Relaxed surfaces of CsPrZnSeS2 (Cmcm)

Miller indices refer to the conventional cell with roughly a = 4.2 Å, b = 15.4 Å, c = 11.3 Å. A slab's termination, or an adsorbate's site, needn't be the most stable one. Unless it was free, the lattice is the bulk crystal's, which may come from another functional.

A (010) slab (8 Cs, 8 Pr, 16 S, 8 Se and 8 Zn atoms), relaxed in r2SCAN+rVV10:
48
Lattice="8.337 0 0 0 11.2125 0 0 0 31.9562" pbc="T T F"
Cs 6.203 2.803 8.441
Cs 8.331 8.409 8.573
S 4.193 0.83 10.338
S 8.305 0.792 10.286
S 4.193 4.776 10.338
S 8.305 4.814 10.286
Se 2.122 8.409 11.126
Se 6.219 8.409 11.157
Zn 0.039 2.803 11.444
Zn 4.127 2.803 11.504
Pr 2.09 0.005 12.058
Pr 2.09 5.601 12.058
Pr 6.244 5.608 12.138
Pr 6.244 11.211 12.138
Zn 0.01 8.409 12.66
Zn 4.158 8.409 12.687
Se 2.055 2.803 13.023
Se 6.281 2.803 13.028
S 0.025 6.443 13.865
S 4.142 6.439 13.881
S 0.025 10.375 13.865
S 4.142 10.38 13.881
Cs 4.173 2.803 15.946
Cs 8.333 2.803 15.971
Cs 2.08 8.409 16.01
Cs 6.257 8.409 15.985
S 2.111 0.833 18.075
S 6.228 0.837 18.091
S 2.111 4.774 18.075
S 6.228 4.769 18.091
Se 4.198 8.409 18.933
Se 8.309 8.409 18.928
Zn 2.095 2.803 19.269
Zn 6.243 2.803 19.296
Pr 0.009 0.001 19.819
Pr 0.009 5.605 19.819
Pr 4.162 5.611 19.898
Pr 4.162 11.208 19.898
Zn 2.126 8.409 20.452
Zn 6.214 8.409 20.513
Se 0.034 2.803 20.799
Se 4.131 2.803 20.83
S 2.059 6.437 21.618
S 2.059 10.382 21.618
S 6.284 6.398 21.67
S 6.284 10.42 21.67
Cs 6.259 2.803 23.383
Cs 0.05 8.409 23.515

A (010) slab (4 Cs, 4 Pr, 8 S, 4 Se and 4 Zn atoms), relaxed in r2SCAN+rVV10 with the first 8 atoms held:
24
Lattice="4.1685 0 0 0 11.2125 0 0 0 29.833" pbc="T T F"
Pr 2.084 0 12.085
Pr 2.084 5.606 12.085
Zn 0 8.409 12.649
Se 2.084 2.803 13.048
S 0 6.442 13.856
S 0 10.376 13.856
Cs 0 2.803 15.977
Cs 2.084 8.409 15.979
Cs 2.084 2.803 8.339
Cs 0 8.409 8.355
S 0 0.844 10.248
S 0 4.762 10.248
Se 2.084 8.409 11.072
Zn 0 2.803 11.552
S 2.084 0.82 17.832
S 2.084 4.786 17.832
Se 0 8.409 18.689
Zn 2.084 2.803 19.105
Pr 0 5.617 19.716
Pr 0 11.201 19.716
Zn 2.084 8.409 20.303
Se 0 2.803 20.563
S 2.084 6.429 21.376
S 2.084 10.39 21.376

A (130) slab (8 Cs, 8 Pr, 16 S, 8 Se and 8 Zn atoms), relaxed in r2SCAN+rVV10:
48
Lattice="9.9865 0 0 0 11.2125 0 0 0 28.6742" pbc="T T F"
Cs 0.416 2.803 8.607
Zn 6.531 2.803 8.726
S 7.46 0.811 8.9
Se 4.033 2.803 8.948
S 7.46 4.796 8.9
Pr 4.929 0.017 9.707
Pr 4.929 5.589 9.707
S 2.182 6.386 9.948
S 2.182 10.433 9.948
Se 5.516 8.409 10.011
Cs 9.192 8.409 9.953
Zn 3.078 8.409 10.601
Zn 3.895 2.803 11.49
Cs 7.885 2.803 12.018
Se 1.433 2.803 12.113
S 4.87 0.851 12.304
S 4.87 4.755 12.304
Pr 2.116 5.635 12.695
Pr 2.116 11.183 12.695
S 9.438 6.438 13.223
S 9.438 10.381 13.223
Se 2.877 8.409 13.281
Cs 6.498 8.409 13.437
Zn 0.399 8.409 13.955
Zn 1.304 2.803 14.719
Cs 5.191 2.803 15.237
Se 8.813 2.803 15.394
S 2.251 0.832 15.451
S 2.251 4.775 15.451
Pr 9.573 0.029 15.979
Pr 9.573 5.577 15.979
S 6.819 6.457 16.37
S 6.819 10.362 16.37
Se 0.27 8.409 16.561
Cs 3.805 8.409 16.656
Zn 7.795 8.409 17.184
Zn 8.612 2.803 18.073
S 9.507 0.78 18.726
Cs 2.498 2.803 18.721
Se 6.173 2.803 18.664
S 9.507 4.827 18.726
Pr 6.76 5.624 18.967
Pr 6.76 11.195 18.967
Se 7.657 8.409 19.727
S 4.229 6.417 19.775
S 4.229 10.402 19.775
Zn 5.159 8.409 19.948
Cs 1.287 8.409 20.068
